Relaxed crystal structures

Na3ScBr6 (C2/m), relaxed in r2SCAN+rVV10:
{"group": "C2/m", "cell": {"a": 6.987, "b": 12.438, "c": 6.956, "beta": 108.07}, "sites": [["Sc", "2a", 0, 0, 0], ["Na", "4g", 0, 0.3312, 0], ["Na", "2d", 0.5, 0, 0.5], ["Br", "4i", 0.7615, 0, 0.2322], ["Br", "8j", 0.2241, 0.1518, 0.2366]]}

Na2ScBr4F (I4/m), relaxed in r2SCAN+rVV10:
{"group": "I4/m", "cell": {"a": 10.502, "c": 8.029}, "sites": [["Sc", "4d", 0, 0.5, 0.25], ["F", "4c", 0, 0.5, 0], ["Na", "8h", 0.2551, 0.6858, 0], ["Br", "16i", 0.0508, 0.7463, 0.252]]}

Na2ScBr4F (I4/m), relaxed in r2SCAN+rVV10:
{"group": "I4/m", "cell": {"a": 10.525, "c": 8.05}, "sites": [["Na", "8h", 0.1671, 0.2673, 0], ["Sc", "4e", 0, 0, 0.2525], ["Br", "16i", 0.0582, 0.7559, 0.2394], ["F", "2a", 0, 0, 0], ["F", "2b", 0, 0, 0.5]]}

Na2ScBr4F (P4/mmm), relaxed in r2SCAN+rVV10:
{"group": "P4/mmm", "cell": {"a": 7.349, "c": 3.987}, "sites": [["Na", "2e", 0, 0.5, 0.5], ["Sc", "1a", 0, 0, 0], ["Br", "4j", 0.2525, 0.2525, 0], ["F", "1b", 0, 0, 0.5]]}

NaScBr3F (Cmmm), relaxed in r2SCAN+rVV10:
{"group": "Cmmm", "cell": {"a": 11.338, "b": 14.17, "c": 4.008}, "sites": [["Sc", "4g", 0.183, 0, 0], ["F", "4h", 0.1693, 0, 0.5], ["Br", "4i", 0, 0.1285, 0], ["Br", "8p", 0.3316, 0.1358, 0], ["Na", "4j", 0, 0.2974, 0.5]]}

NaMgScBr6 (C2), relaxed in r2SCAN+rVV10:
{"group": "C2", "cell": {"a": 6.767, "b": 11.632, "c": 6.988, "beta": 107.52}, "sites": [["Sc", "2a", 0, 0, 0], ["Mg", "2a", 0, 0.3346, 0], ["Na", "2b", 0, 0.8204, 0.5], ["Br", "4c", 0.7477, 0.9927, 0.2273], ["Br", "4c", 0.214, 0.1665, 0.2293], ["Br", "4c", 0.2471, 0.8452, 0.2289]]}

NaMgScBr6 (C2), relaxed in r2SCAN+rVV10:
{"group": "C2", "cell": {"a": 6.822, "b": 11.819, "c": 6.68, "beta": 109.67}, "sites": [["Sc", "2a", 0, 0, 0], ["Mg", "2a", 0, 0.3329, 0], ["Na", "2a", 0, 0.6666, 0], ["Br", "4c", 0.7607, 0.9876, 0.2414], ["Br", "4c", 0.2204, 0.1653, 0.2446], ["Br", "4c", 0.2574, 0.8466, 0.2422]]}

NaMgScBr6 (Fdd2), relaxed in r2SCAN+rVV10:
{"group": "Fdd2", "cell": {"a": 7.822, "b": 11.158, "c": 23.527}, "sites": [["Sc", "8a", 0, 0, 0], ["Mg", "8a", 0, 0, 0.1673], ["Na", "8a", 0, 0, 0.3345], ["Br", "16b", 0.2313, 0.0065, 0.0831], ["Br", "16b", 0.2479, 0.9893, 0.9237], ["Br", "16b", -0.0011, 0.7622, 0.9946]]}

NaCaScBr6 (Fdd2), relaxed in r2SCAN+rVV10:
{"group": "Fdd2", "cell": {"a": 7.793, "b": 11.643, "c": 24.398}, "sites": [["Sc", "8a", 0, 0, 0], ["Ca", "8a", 0, 0, 0.1669], ["Na", "8a", 0, 0, 0.3348], ["Br", "16b", 0.2413, -0.0017, 0.0777], ["Br", "16b", 0.2442, 0.9966, 0.924], ["Br", "16b", -0.0102, 0.7721, 0.9995]]}

NaCaScBr6 (Cc), relaxed in r2SCAN+rVV10:
{"group": "Cc", "cell": {"a": 7.497, "b": 12.369, "c": 11.801, "beta": 94.54}, "sites": [["Sc", "4a", 0, 0.1275, 0], ["Ca", "4a", 0.1448, 0.1442, 0.3431], ["Na", "4a", 0.6017, 0.0232, 0.6509], ["Br", "4a", 0.3073, 0.1448, 0.129], ["Br", "4a", 0.8292, 0.1642, 0.1884], ["Br", "4a", 0.1759, 0.0865, 0.8265], ["Br", "4a", 0.6777, 0.124, 0.8778], ["Br", "4a", 0.9656, 0.9193, 1.0373], ["Br", "4a", -0.003, 0.3403, 0.9587]]}
